Relaxed point defects in TbNi2B6 (Cmmm)

Each is one defect in a periodic cell, named by the atoms that it adds and removes. Nearby atoms may have rearranged, and its site needn't be the most stable one. Unless it was free, the lattice is the bulk crystal's, which may come from another functional.

One interstitial H atom (B12HNi4Tb2), relaxed in r2SCAN with the lattice free:
19
Lattice="6.705 -5.6249 3.2869 11.1756 -5.6241 6.5738 13.41 -11.2499 13.1477" pbc="T T T"
Ni 4.514 -3.309 3.302
B 8.981 -6.503 4.937
B 12.606 -9.32 8.232
B 10.368 -7.591 8.223
B 12.08 -7.582 8.241
B 14.315 -9.329 8.251
Ni 11.211 -8.928 9.886
H 15.685 -11.263 10.475
B 15.681 -12.153 11.517
B 15.689 -10.373 11.517
Ni 20.151 -13.593 13.163
Tb 17.789 -11.268 13.16
B 19.29 -14.945 14.815
B 21.002 -14.935 14.797
B 17.055 -13.198 14.825
B 18.764 -13.206 14.806
Tb 20.286 -16.884 16.447
B 22.389 -16.023 18.085
Ni 26.864 -19.223 19.746
